Relaxed structures: Pnma SrSnO3(010) on Fm-3m MgO(100)

1 cell of SrSnO3(010) on 4 of MgO(100), with [100] along [011]; the film is strained by +3.5% and +3.5% in the plane and −2.1% along its normal. The learned potential PET-MAD placed the film on the substrate, for up to three pairs of terminations. DFT then relaxed up to 6 Å on each side of the interface, with the rest of the substrate held and the rest of the film rigid, and the same atoms of each slab alone.

The strained slab of Pnma SrSnO3(010) alone (30 O, 10 Sn and 10 Sr atoms), relaxed in r2SCAN+rVV10:
50
Lattice="5.9181 0 0 0 5.9181 0 0 0 32" pbc="T T F"
O 2.974 2.947 7.048
O 0.013 2.972 7.079
Sn 1.473 1.519 7.206
Sn 4.428 4.404 7.207
O 5.905 0.018 7.395
O 2.945 5.905 7.39
Sr 4.376 1.49 9.06
Sr 1.422 4.435 9.066
O 1.574 1.86 9.159
O 4.491 4.064 9.16
O 5.782 0.165 10.819
O 2.819 5.758 10.838
Sn 1.512 1.467 11.131
Sn 4.469 4.459 11.132
O 3.13 2.811 11.408
O 0.172 3.117 11.39
O 1.379 1.047 13.097
Sr 4.625 1.51 13.097
Sr 1.658 4.412 13.097
O 4.367 4.886 13.097
O 3.142 2.794 14.781
O 0.181 3.131 14.794
Sn 1.497 1.484 15.076
Sn 4.455 4.444 15.075
O 5.772 0.173 15.373
O 2.809 5.754 15.357
Sr 4.288 1.463 17.054
O 1.615 1.921 17.055
O 4.54 4.003 17.055
Sr 1.334 4.47 17.055
O 5.774 0.169 18.738
O 2.808 5.753 18.752
Sn 1.497 1.483 19.032
Sn 4.456 4.444 19.034
O 3.139 2.798 19.331
O 0.18 3.13 19.315
O 1.372 1.037 21.009
Sr 4.634 1.51 20.969
Sr 1.675 4.418 20.967
O 4.345 4.892 21.011
O 3.157 2.775 22.671
O 0.198 3.151 22.674
Sn 1.475 1.47 22.993
Sn 4.436 4.456 22.994
O 2.762 5.717 23.241
O 5.724 0.208 23.251
Sr 4.218 1.619 24.722
Sr 1.262 4.306 24.722
O 1.638 1.865 24.955
O 4.589 4.058 24.956
